Relaxed structures: P42/mnm MnO2(100) on F-43m InP(110)

2 cells of MnO2(100) on 1 of InP(110), with [010] along [1-10]; the film is strained by +2.8% and −5.0% in the plane and +1.3% along its normal. The learned potential PET-MAD placed the film on the substrate, for up to three pairs of terminations. DFT then relaxed up to 6 Å on each side of the interface, with the rest of the substrate held and the rest of the film rigid, and the same atoms of each slab alone.

The interface (11 In, 20 Mn, 40 O and 11 P atoms), relaxed in r2SCAN+rVV10:
82
Lattice="4.162 0 0 0 5.886 0 0 0 60.48" pbc="T T F"
P 2.079 4.235 7.939
In 4.16 5.468 8.6
In 2.084 2.93 10.159
P 0.002 1.466 10.26
P 2.082 4.383 12.293
In 0.002 5.865 12.353
P 0 1.472 14.4
In 2.081 2.943 14.4
In 0 0 16.48
P 2.081 4.415 16.48
P 0 1.472 18.561
In 2.081 2.943 18.561
In 0 0 20.642
P 2.081 4.415 20.642
P 0 1.472 22.724
In 2.081 2.943 22.724
In 0.001 5.842 24.762
P 2.084 4.373 24.852
P 0.028 1.474 26.8
In 2.111 2.889 26.981
In 0.009 5.677 28.633
P 2.081 4.339 29.041
O 3.85 2.795 30.644
O 3.92 0.032 30.712
Mn 3.059 4.317 31.433
Mn 3.168 1.447 31.621
O 2.123 2.883 32.243
O 2.141 5.817 32.244
O 0.107 4.339 32.938
O 0.096 1.412 33.004
Mn 1.009 2.9 33.746
Mn 1.016 5.794 33.719
O 1.886 1.404 34.53
O 1.888 4.348 34.532
O 3.964 2.882 35.169
O 3.961 5.812 35.162
Mn 3.103 1.407 35.969
Mn 3.103 4.35 35.969
O 2.277 2.87 36.826
O 2.277 5.813 36.826
O 0.195 1.399 37.334
O 0.195 4.342 37.334
Mn 1.022 2.879 38.189
Mn 1.022 5.822 38.189
O 1.847 1.417 39.047
O 1.847 4.36 39.047
O 3.929 2.889 39.552
O 3.929 5.832 39.552
Mn 3.103 1.407 40.408
Mn 3.103 4.35 40.408
O 2.277 2.87 41.265
O 2.277 5.813 41.265
O 0.195 1.399 41.773
O 0.195 4.342 41.773
Mn 1.022 2.879 42.628
Mn 1.022 5.822 42.628
O 1.847 1.417 43.485
O 1.847 4.36 43.485
O 3.929 2.889 43.991
O 3.929 5.832 43.991
Mn 3.103 1.407 44.847
Mn 3.103 4.35 44.847
O 2.277 2.87 45.704
O 2.277 5.813 45.704
O 0.195 1.399 46.212
O 0.195 4.342 46.212
Mn 1.022 2.879 47.067
Mn 1.022 5.822 47.067
O 1.873 1.406 47.9
O 1.873 4.349 47.9
O 3.954 2.877 48.477
O 3.954 5.82 48.477
Mn 3.098 1.405 49.302
Mn 3.098 4.348 49.302
O 2.183 2.877 50.093
O 2.183 5.82 50.093
O 0.036 1.406 50.785
O 0.036 4.349 50.785
Mn 1.104 2.877 51.554
Mn 1.104 5.82 51.554
O 1.638 1.406 52.511
O 1.638 4.349 52.511

The strained slab of P42/mnm MnO2(100) alone (20 Mn and 40 O atoms), relaxed in r2SCAN+rVV10:
60
Lattice="4.162 0 0 0 5.886 0 0 0 35.84" pbc="T T F"
O 3.792 2.868 7.039
O 3.792 5.811 7.039
Mn 3.168 1.396 7.936
Mn 3.168 4.339 7.936
O 2.153 2.868 8.675
O 2.153 5.811 8.675
O 0.117 1.396 9.341
O 0.117 4.339 9.341
Mn 1.031 2.868 10.125
Mn 1.031 5.811 10.125
O 1.883 1.396 10.935
O 1.883 4.339 10.935
O 3.96 2.868 11.558
O 3.96 5.811 11.558
Mn 3.111 1.399 12.371
Mn 3.111 4.342 12.371
O 2.286 2.862 13.228
O 2.286 5.805 13.228
O 0.203 1.391 13.736
O 0.203 4.334 13.736
Mn 1.03 2.871 14.591
Mn 1.03 5.814 14.591
O 1.855 1.409 15.448
O 1.855 4.352 15.448
O 3.937 2.881 15.954
O 3.937 5.824 15.954
Mn 3.111 1.399 16.81
Mn 3.111 4.342 16.81
O 2.286 2.862 17.667
O 2.286 5.805 17.667
O 0.203 1.391 18.174
O 0.203 4.334 18.174
Mn 1.03 2.871 19.029
Mn 1.03 5.814 19.029
O 1.855 1.409 19.887
O 1.855 4.352 19.887
O 3.937 2.881 20.393
O 3.937 5.824 20.393
Mn 3.111 1.399 21.249
Mn 3.111 4.342 21.249
O 2.286 2.862 22.106
O 2.286 5.805 22.106
O 0.203 1.391 22.613
O 0.203 4.334 22.613
Mn 1.03 2.871 23.468
Mn 1.03 5.814 23.468
O 1.881 1.398 24.302
O 1.881 4.341 24.302
O 3.962 2.869 24.879
O 3.962 5.812 24.879
Mn 3.106 1.397 25.704
Mn 3.106 4.34 25.704
O 2.192 2.869 26.495
O 2.192 5.812 26.495
O 0.044 1.398 27.186
O 0.044 4.341 27.186
Mn 1.112 2.869 27.956
Mn 1.112 5.812 27.956
O 1.646 1.398 28.913
O 1.646 4.341 28.913
